Relaxed structures from a DFT study of W(CO)6 adsorbed on Si(100)-(2×1), with one H on each dimer atom

They can include metastable forms and reference structures, such as a clean host or a free molecule. Learned potentials proposed many of the starting structures, and made any amorphous part.

A slab (C6H24O6Si56W), relaxed in r2SCAN+rVV10 with the first 32 atoms held:
93
Lattice="10.8715 0 0 0 10.8715 0 0 0 31" pbc="T T F"
H 0.806 0.806 5.006
H 6.239 0.804 5
H 1.912 1.912 5.006
H 7.35 1.914 5
H 3.524 3.524 5.006
H 8.957 3.522 5
H 4.63 4.63 5.006
H 10.068 4.632 5
H 0.804 6.239 5
H 6.242 6.242 5.006
H 7.348 7.348 5.006
H 1.914 7.35 5
H 3.522 8.957 5
H 8.959 8.959 5.006
H 4.632 10.068 5
H 10.066 10.066 5.006
Si 0 0 5.928
Si 5.436 0 5.928
Si 2.718 2.718 5.928
Si 8.154 2.718 5.928
Si 0 5.436 5.928
Si 5.436 5.436 5.928
Si 2.718 8.154 5.928
Si 8.154 8.154 5.928
Si 4.077 1.359 7.287
Si 9.513 1.359 7.287
Si 1.359 4.077 7.287
Si 6.795 4.077 7.287
Si 4.077 6.795 7.287
Si 9.513 6.795 7.287
Si 1.359 9.513 7.287
Si 6.795 9.513 7.287
Si 8.131 0.023 8.644
Si 5.458 2.696 8.644
Si 10.849 2.741 8.643
Si 8.177 5.413 8.643
Si 2.694 5.46 8.644
Si 0.025 8.13 8.644
Si 5.412 8.177 8.643
Si 2.741 10.848 8.644
Si 1.359 1.36 9.918
Si 4.075 4.079 9.918
Si 6.794 6.795 9.917
Si 9.514 9.511 9.918
Si 6.794 1.359 10.082
Si 9.514 4.078 10.084
Si 1.36 6.796 10.086
Si 4.075 9.511 10.085
Si 2.716 2.721 11.234
Si 5.434 5.438 11.234
Si 8.155 8.152 11.232
Si 0.002 10.87 11.233
Si 5.435 -0.001 11.482
Si 8.154 2.719 11.481
Si 0.002 5.437 11.487
Si 2.718 8.153 11.491
Si 9.588 1.284 12.72
Si 4 1.435 12.72
Si 1.432 4.001 12.73
Si 6.72 4.153 12.721
Si 4.156 6.721 12.732
Si 9.435 6.868 12.726
Si 6.87 9.436 12.721
Si 1.286 9.592 12.731
Si 2.209 0.517 13.942
Si 0.504 2.208 13.941
Si 4.936 3.218 13.941
Si 3.235 4.919 13.935
Si 7.644 5.941 13.942
Si 5.952 7.645 13.943
Si 10.354 8.67 13.93
Si 8.654 10.371 13.94
H 2.582 0.176 15.345
H 0.129 2.554 15.342
H 5.309 2.844 15.337
H 2.867 5.284 15.335
H 7.997 5.567 15.342
H 5.608 8.019 15.345
H 10.718 8.296 15.328
H 8.282 10.743 15.337
O 2.869 8.326 15.699
O 10.707 5.245 15.973
C 2.357 7.842 16.601
C 0.396 5.827 16.782
C 10.806 8.332 18.148
O 9.975 9.116 18.145
C 2.916 5.519 18.218
W 1.424 6.925 18.168
O 3.749 4.738 18.251
C 2.468 8.088 19.495
C 0.477 5.95 19.705
O 3.048 8.75 20.224
O 10.822 5.4 20.557

A slab (C6H24O6Si56W), relaxed in r2SCAN+rVV10 with the first 32 atoms held:
93
Lattice="10.8715 0 0 0 10.8715 0 0 0 31" pbc="T T F"
H 0.806 0.806 5.006
H 6.239 0.804 5
H 1.912 1.912 5.006
H 7.35 1.914 5
H 3.524 3.524 5.006
H 8.957 3.522 5
H 4.63 4.63 5.006
H 10.068 4.632 5
H 0.804 6.239 5
H 6.242 6.242 5.006
H 7.348 7.348 5.006
H 1.914 7.35 5
H 3.522 8.957 5
H 8.959 8.959 5.006
H 4.632 10.068 5
H 10.066 10.066 5.006
Si 0 0 5.928
Si 5.436 0 5.928
Si 2.718 2.718 5.928
Si 8.154 2.718 5.928
Si 0 5.436 5.928
Si 5.436 5.436 5.928
Si 2.718 8.154 5.928
Si 8.154 8.154 5.928
Si 4.077 1.359 7.287
Si 9.513 1.359 7.287
Si 1.359 4.077 7.287
Si 6.795 4.077 7.287
Si 4.077 6.795 7.287
Si 9.513 6.795 7.287
Si 1.359 9.513 7.287
Si 6.795 9.513 7.287
Si 8.13 0.024 8.644
Si 5.459 2.694 8.644
Si 10.849 2.74 8.644
Si 8.176 5.413 8.644
Si 2.695 5.459 8.643
Si 0.024 8.131 8.643
Si 5.413 8.179 8.644
Si 2.743 10.849 8.644
Si 1.361 1.359 9.918
Si 4.077 4.077 9.917
Si 6.794 6.797 9.918
Si 9.513 9.513 9.917
Si 6.793 1.358 10.085
Si 9.512 4.076 10.083
Si 1.361 6.796 10.083
Si 4.08 9.516 10.086
Si 2.72 2.718 11.234
Si 5.434 5.438 11.232
Si 8.153 8.156 11.234
Si 0.002 10.87 11.232
Si 5.437 0.002 11.494
Si 8.152 2.716 11.483
Si 0 5.436 11.48
Si 2.721 8.157 11.483
Si 9.589 1.282 12.722
Si 4.003 1.442 12.734
Si 1.434 4.003 12.72
Si 6.717 4.154 12.721
Si 4.151 6.721 12.725
Si 9.439 6.87 12.72
Si 6.877 9.44 12.734
Si 1.284 9.586 12.725
Si 2.2 0.517 13.932
Si 0.5 2.218 13.94
Si 4.923 3.242 13.945
Si 3.218 4.935 13.941
Si 7.653 5.937 13.94
Si 5.952 7.637 13.933
Si 10.369 8.655 13.941
Si 8.677 10.359 13.945
H 2.561 0.143 15.331
H 0.127 2.589 15.338
H 5.296 2.905 15.349
H 2.841 5.296 15.338
H 8.026 5.562 15.336
H 5.578 7.999 15.332
H 10.729 8.277 15.339
H 8.338 10.732 15.349
O 5.614 0.186 15.537
O 2.566 8.008 16.185
C 5.166 10.614 16.492
C 3.188 8.635 16.912
C 2.889 0.37 18.171
O 2.089 1.186 18.185
O 6.606 7.545 18.198
C 5.789 8.343 18.179
W 4.332 9.786 18.16
C 5.506 0.091 19.358
C 3.463 8.921 19.805
O 6.165 0.751 20.019
O 2.978 8.438 20.72

A slab (C6H24O6Si56W), relaxed in r2SCAN+rVV10 with the first 32 atoms held:
93
Lattice="10.8715 0 0 0 10.8715 0 0 0 31" pbc="T T F"
H 0.806 0.806 5.006
H 6.239 0.804 5
H 1.912 1.912 5.006
H 7.35 1.914 5
H 3.524 3.524 5.006
H 8.957 3.522 5
H 4.63 4.63 5.006
H 10.068 4.632 5
H 0.804 6.239 5
H 6.242 6.242 5.006
H 7.348 7.348 5.006
H 1.914 7.35 5
H 3.522 8.957 5
H 8.959 8.959 5.006
H 4.632 10.068 5
H 10.066 10.066 5.006
Si 0 0 5.928
Si 5.436 0 5.928
Si 2.718 2.718 5.928
Si 8.154 2.718 5.928
Si 0 5.436 5.928
Si 5.436 5.436 5.928
Si 2.718 8.154 5.928
Si 8.154 8.154 5.928
Si 4.077 1.359 7.287
Si 9.513 1.359 7.287
Si 1.359 4.077 7.287
Si 6.795 4.077 7.287
Si 4.077 6.795 7.287
Si 9.513 6.795 7.287
Si 1.359 9.513 7.287
Si 6.795 9.513 7.287
Si 8.132 0.023 8.644
Si 5.458 2.696 8.644
Si 10.849 2.742 8.644
Si 8.177 5.413 8.643
Si 2.694 5.46 8.644
Si 0.024 8.13 8.644
Si 5.413 8.177 8.643
Si 2.741 10.848 8.644
Si 1.359 1.359 9.917
Si 4.076 4.079 9.918
Si 6.795 6.795 9.917
Si 9.514 9.511 9.918
Si 6.795 1.359 10.082
Si 9.514 4.079 10.084
Si 1.359 6.795 10.086
Si 4.076 9.511 10.084
Si 2.716 2.72 11.233
Si 5.435 5.438 11.233
Si 8.156 8.152 11.233
Si 0.002 10.87 11.233
Si 5.435 0 11.481
Si 8.155 2.719 11.481
Si 0.001 5.437 11.489
Si 2.718 8.153 11.489
Si 9.589 1.284 12.72
Si 4.001 1.435 12.72
Si 1.432 3.999 12.73
Si 6.72 4.153 12.72
Si 4.155 6.722 12.73
Si 9.435 6.868 12.73
Si 6.871 9.437 12.72
Si 1.286 9.591 12.73
Si 2.212 0.514 13.942
Si 0.507 2.205 13.942
Si 4.936 3.219 13.94
Si 3.236 4.919 13.931
Si 7.641 5.943 13.942
Si 5.95 7.648 13.942
Si 10.355 8.672 13.932
Si 8.654 10.372 13.94
H 2.586 0.168 15.344
H 0.133 2.551 15.344
H 5.309 2.846 15.337
H 2.868 5.287 15.33
H 7.986 5.569 15.344
H 5.604 8.021 15.343
H 10.723 8.305 15.331
H 8.282 10.744 15.337
O 10.701 5.27 15.806
O 2.894 8.327 15.823
C 0.365 5.801 16.667
C 2.36 7.788 16.679
O 3.62 4.531 18.173
C 2.81 5.337 18.162
W 1.361 6.786 18.154
C 10.792 8.245 18.176
O 9.992 9.06 18.195
C 0.319 5.744 19.58
C 2.397 7.808 19.6
O 10.604 5.157 20.366
O 2.978 8.38 20.399

A slab (C6H24O6Si56W), relaxed in r2SCAN+rVV10 with the first 32 atoms held:
93
Lattice="10.8715 0 0 0 10.8715 0 0 0 31" pbc="T T F"
H 0.806 0.806 5.006
H 6.239 0.804 5
H 1.912 1.912 5.006
H 7.35 1.914 5
H 3.524 3.524 5.006
H 8.957 3.522 5
H 4.63 4.63 5.006
H 10.068 4.632 5
H 0.804 6.239 5
H 6.242 6.242 5.006
H 7.348 7.348 5.006
H 1.914 7.35 5
H 3.522 8.957 5
H 8.959 8.959 5.006
H 4.632 10.068 5
H 10.066 10.066 5.006
Si 0 0 5.928
Si 5.436 0 5.928
Si 2.718 2.718 5.928
Si 8.154 2.718 5.928
Si 0 5.436 5.928
Si 5.436 5.436 5.928
Si 2.718 8.154 5.928
Si 8.154 8.154 5.928
Si 4.077 1.359 7.287
Si 9.513 1.359 7.287
Si 1.359 4.077 7.287
Si 6.795 4.077 7.287
Si 4.077 6.795 7.287
Si 9.513 6.795 7.287
Si 1.359 9.513 7.287
Si 6.795 9.513 7.287
Si 8.131 0.023 8.644
Si 5.459 2.694 8.643
Si 10.849 2.743 8.644
Si 8.178 5.414 8.644
Si 2.693 5.459 8.644
Si 0.022 8.13 8.644
Si 5.413 8.177 8.644
Si 2.742 10.849 8.643
Si 1.361 1.361 9.916
Si 4.074 4.075 9.915
Si 6.798 6.797 9.918
Si 9.511 9.511 9.918
Si 6.796 1.36 10.083
Si 9.517 4.082 10.086
Si 1.354 6.791 10.086
Si 4.076 9.512 10.084
Si 0.001 0.001 11.227
Si 2.717 2.719 11.236
Si 5.434 5.435 11.225
Si 8.154 8.155 11.241
Si 5.436 0 11.483
Si 8.158 2.721 11.48
Si 0.001 5.436 11.5
Si 2.714 8.15 11.481
Si 9.592 1.285 12.717
Si 4.003 1.433 12.723
Si 1.44 3.996 12.738
Si 6.717 4.153 12.715
Si 4.151 6.714 12.716
Si 9.434 6.875 12.742
Si 6.868 9.441 12.729
Si 1.282 9.589 12.719
Si 2.216 0.499 13.94
Si 0.513 2.198 13.944
Si 4.938 3.22 13.94
Si 3.24 4.923 13.944
Si 7.624 5.95 13.936
Si 5.926 7.653 13.94
Si 10.357 8.682 13.944
Si 8.654 10.381 13.943
H 2.591 0.117 15.335
H 0.132 2.545 15.345
H 5.323 2.845 15.334
H 2.894 5.304 15.345
H 7.971 5.561 15.335
H 5.531 8.019 15.331
H 10.745 8.335 15.346
H 8.285 10.779 15.333
O 0.067 5.391 15.44
C 10.569 5.665 16.488
O 7.967 8.333 16.989
C 8.654 7.56 17.478
O 7.588 3.978 18.062
C 8.411 4.763 18.169
W 9.889 6.174 18.34
C 0.494 7.589 18.473
O 1.317 8.379 18.533
C 0.259 4.78 19.187
O 0.951 4.001 19.654
C 9.189 6.701 20.196
O 8.797 6.994 21.228

A slab (C6H24O6Si56W), relaxed in r2SCAN+rVV10 with the first 32 atoms held:
93
Lattice="10.8715 0 0 0 10.8715 0 0 0 31" pbc="T T F"
H 0.806 0.806 5.006
H 6.239 0.804 5
H 1.912 1.912 5.006
H 7.35 1.914 5
H 3.524 3.524 5.006
H 8.957 3.522 5
H 4.63 4.63 5.006
H 10.068 4.632 5
H 0.804 6.239 5
H 6.242 6.242 5.006
H 7.348 7.348 5.006
H 1.914 7.35 5
H 3.522 8.957 5
H 8.959 8.959 5.006
H 4.632 10.068 5
H 10.066 10.066 5.006
Si 0 0 5.928
Si 5.436 0 5.928
Si 2.718 2.718 5.928
Si 8.154 2.718 5.928
Si 0 5.436 5.928
Si 5.436 5.436 5.928
Si 2.718 8.154 5.928
Si 8.154 8.154 5.928
Si 4.077 1.359 7.287
Si 9.513 1.359 7.287
Si 1.359 4.077 7.287
Si 6.795 4.077 7.287
Si 4.077 6.795 7.287
Si 9.513 6.795 7.287
Si 1.359 9.513 7.287
Si 6.795 9.513 7.287
Si 8.131 0.023 8.644
Si 5.462 2.691 8.644
Si 10.862 2.736 8.642
Si 8.167 5.418 8.645
Si 2.691 5.463 8.643
Si 0.021 8.133 8.645
Si 5.418 8.165 8.642
Si 2.737 10.858 8.645
Si 1.372 1.373 9.945
Si 4.076 4.077 9.909
Si 6.782 6.784 9.943
Si 9.511 9.514 9.922
Si 6.797 1.356 10.087
Si 9.518 4.077 10.057
Si 1.357 6.798 10.086
Si 4.077 9.508 10.058
Si -0.001 0.005 11.239
Si 8.149 8.156 11.241
Si 2.743 2.744 11.264
Si 5.409 5.414 11.258
Si 8.178 2.723 11.462
Si 10.852 5.438 11.469
Si 2.717 8.174 11.471
Si 5.431 10.846 11.465
Si 9.589 1.286 12.732
Si 4.005 1.401 12.71
Si 1.402 4 12.719
Si 6.752 4.154 12.702
Si 4.156 6.75 12.721
Si 9.433 6.875 12.73
Si 6.867 9.436 12.736
Si 1.28 9.595 12.731
Si 10.361 8.666 13.949
Si 2.208 0.509 13.959
Si 0.5 2.21 13.965
Si 5.428 2.734 14.025
Si 2.778 5.375 14.038
Si 7.649 5.943 13.955
Si 5.947 7.649 13.967
Si 8.656 10.37 13.954
H 6.398 1.78 14.63
H 1.907 6.252 14.867
O 3.612 4.52 15.243
H 8.028 5.563 15.346
H 10.74 8.287 15.341
H 8.285 10.746 15.348
H 2.577 0.128 15.352
H 0.123 2.596 15.354
H 5.56 8.014 15.359
C 4.524 3.586 15.475
O 5.197 10.784 16.636
O 8.126 3.045 16.843
C 5.097 1.018 16.931
C 7.002 3.051 17.072
W 4.994 2.988 17.454
C 2.971 2.888 17.762
O 1.835 2.848 17.89
C 4.928 4.983 17.921
O 4.876 6.105 18.137
C 5.362 2.488 19.418
O 5.536 2.236 20.521
